Relaxed structures: Ca2Cu4Si3P

One point defect at a time was put into Ca2Cu4Si3P: Cu-on-Si antisite (site 3 of 3); Si-on-P antisite. The perfect cell has 40 atoms. Its lattice was held, and the atoms relaxed.

Ca2Cu4Si3P (P4mm), relaxed in r2SCAN+D4:
{"group": "P4mm", "cell": {"a": 3.986, "c": 9.843}, "sites": [["Ca", "1a", 0, 0, 0.4972], ["Ca", "1b", 0.5, 0.5, 0.0003], ["Cu", "2c", 0, 0.5, 0.246], ["Cu", "2c", 0, 0.5, 0.7496], ["P", "1a", 0, 0, 0.1108], ["Si", "1a", 0, 0, 0.8778], ["Si", "1b", 0.5, 0.5, 0.3785], ["Si", "1b", 0.5, 0.5, 0.6173]]}

A neutral Cu-on-Si antisite (site 3 of 3) in Ca2Cu4Si3P (P4mm), 40-atom cell, relaxed in r2SCAN:
{"group": "I4mm", "cell": {"a": 8.008, "c": 19.752}, "sites": [["Ca", "2a", 0, 0, 0.0015], ["Ca", "2a", 0, 0, 0.4991], ["Ca", "4b", 0, 0.5, 0.0026], ["Ca", "8c", 0.2488, 0.2488, 0.25], ["Cu", "2a", 0, 0, 0.308], ["Cu", "8d", 0, 0.2484, 0.1268], ["Cu", "8d", 0, 0.2493, 0.6269], ["Cu", "8d", 0, 0.2506, 0.8753], ["Cu", "8d", 0, 0.2573, 0.3776], ["P", "2a", 0, 0, 0.194], ["P", "2a", 0, 0, 0.6948], ["P", "4b", 0, 0.5, 0.1934], ["Si", "2a", 0, 0, 0.8114], ["Si", "4b", 0, 0.5, 0.31], ["Si", "8c", 0.2493, 0.2493, 0.5604], ["Si", "8c", 0.2498, 0.2498, 0.9413]]}

A neutral Cu-on-Si antisite (site 3 of 3) in Ca2Cu4Si3P (P4mm), 40-atom cell, relaxed in PBEsol:
{"group": "I4mm", "cell": {"a": 7.941, "c": 19.645}, "sites": [["Ca", "2a", 0, 0, 0.0017], ["Ca", "2a", 0, 0, 0.4996], ["Ca", "4b", 0, 0.5, 0.0025], ["Ca", "8c", 0.249, 0.249, 0.25], ["Cu", "2a", 0, 0, 0.3063], ["Cu", "8d", 0, 0.2492, 0.1273], ["Cu", "8d", 0, 0.2495, 0.6275], ["Cu", "8d", 0, 0.2505, 0.8753], ["Cu", "8d", 0, 0.2546, 0.3772], ["P", "2a", 0, 0, 0.1931], ["P", "2a", 0, 0, 0.6942], ["P", "4b", 0, 0.5, 0.193], ["Si", "2a", 0, 0, 0.8113], ["Si", "4b", 0, 0.5, 0.3103], ["Si", "8c", 0.2494, 0.2494, 0.5605], ["Si", "8c", 0.2498, 0.2498, 0.9413]]}

A neutral Cu-on-Si antisite (site 3 of 3) in Ca2Cu4Si3P (P4mm), 40-atom cell, relaxed in r2SCAN+D4:
{"group": "I4mm", "cell": {"a": 7.973, "c": 19.687}, "sites": [["Ca", "2a", 0, 0, 0.0015], ["Ca", "2a", 0, 0, 0.4993], ["Ca", "4b", 0, 0.5, 0.0025], ["Ca", "8c", 0.2488, 0.2488, 0.25], ["Cu", "2a", 0, 0, 0.3077], ["Cu", "8d", 0, 0.2486, 0.1268], ["Cu", "8d", 0, 0.2494, 0.627], ["Cu", "8d", 0, 0.2506, 0.8753], ["Cu", "8d", 0, 0.2567, 0.3775], ["P", "2a", 0, 0, 0.1939], ["P", "2a", 0, 0, 0.6948], ["P", "4b", 0, 0.5, 0.1934], ["Si", "2a", 0, 0, 0.8114], ["Si", "4b", 0, 0.5, 0.31], ["Si", "8c", 0.2494, 0.2494, 0.5603], ["Si", "8c", 0.2498, 0.2498, 0.9414]]}

A neutral Si-on-P antisite in Ca2Cu4Si3P (P4mm), 40-atom cell, relaxed in r2SCAN:
{"group": "I4mm", "cell": {"a": 8.008, "c": 19.752}, "sites": [["Ca", "2a", 0, 0, 0.0006], ["Ca", "2a", 0, 0, 0.5029], ["Ca", "4b", 0, 0.5, 0.0012], ["Ca", "8c", 0.249, 0.249, 0.2501], ["Cu", "8d", 0, 0.2497, 0.1267], ["Cu", "8d", 0, 0.2498, 0.8755], ["Cu", "8d", 0, 0.2501, 0.3755], ["Cu", "8d", 0, 0.2524, 0.6271], ["P", "2a", 0, 0, 0.1947], ["P", "4b", 0, 0.5, 0.1945], ["Si", "2a", 0, 0, 0.3115], ["Si", "2a", 0, 0, 0.6911], ["Si", "2a", 0, 0, 0.8101], ["Si", "4b", 0, 0.5, 0.3113], ["Si", "8c", 0.2495, 0.2495, 0.4414], ["Si", "8c", 0.2497, 0.2497, 0.5609]]}

A neutral Si-on-P antisite in Ca2Cu4Si3P (P4mm), 40-atom cell, relaxed in PBEsol:
{"group": "I4mm", "cell": {"a": 7.941, "c": 19.645}, "sites": [["Ca", "2a", 0, 0, 0.0007], ["Ca", "2a", 0, 0, 0.503], ["Ca", "4b", 0, 0.5, 0.0012], ["Ca", "8c", 0.2491, 0.2491, 0.25], ["Cu", "8d", 0, 0.2497, 0.8754], ["Cu", "8d", 0, 0.2499, 0.1273], ["Cu", "8d", 0, 0.25, 0.3754], ["Cu", "8d", 0, 0.254, 0.6273], ["P", "2a", 0, 0, 0.1939], ["P", "4b", 0, 0.5, 0.1941], ["Si", "2a", 0, 0, 0.3112], ["Si", "2a", 0, 0, 0.6906], ["Si", "2a", 0, 0, 0.81], ["Si", "4b", 0, 0.5, 0.3112], ["Si", "8c", 0.2496, 0.2496, 0.4413], ["Si", "8c", 0.2498, 0.2498, 0.561]]}

A neutral Si-on-P antisite in Ca2Cu4Si3P (P4mm), 40-atom cell, relaxed in r2SCAN+D4:
{"group": "I4mm", "cell": {"a": 7.973, "c": 19.687}, "sites": [["Ca", "2a", 0, 0, 0.0006], ["Ca", "2a", 0, 0, 0.5029], ["Ca", "4b", 0, 0.5, 0.0012], ["Ca", "8c", 0.249, 0.249, 0.2501], ["Cu", "8d", 0, 0.2497, 0.1268], ["Cu", "8d", 0, 0.2498, 0.8755], ["Cu", "8d", 0, 0.2501, 0.3755], ["Cu", "8d", 0, 0.2525, 0.6271], ["P", "2a", 0, 0, 0.1947], ["P", "4b", 0, 0.5, 0.1946], ["Si", "2a", 0, 0, 0.3114], ["Si", "2a", 0, 0, 0.6911], ["Si", "2a", 0, 0, 0.81], ["Si", "4b", 0, 0.5, 0.3112], ["Si", "8c", 0.2495, 0.2495, 0.4415], ["Si", "8c", 0.2497, 0.2497, 0.5609]]}
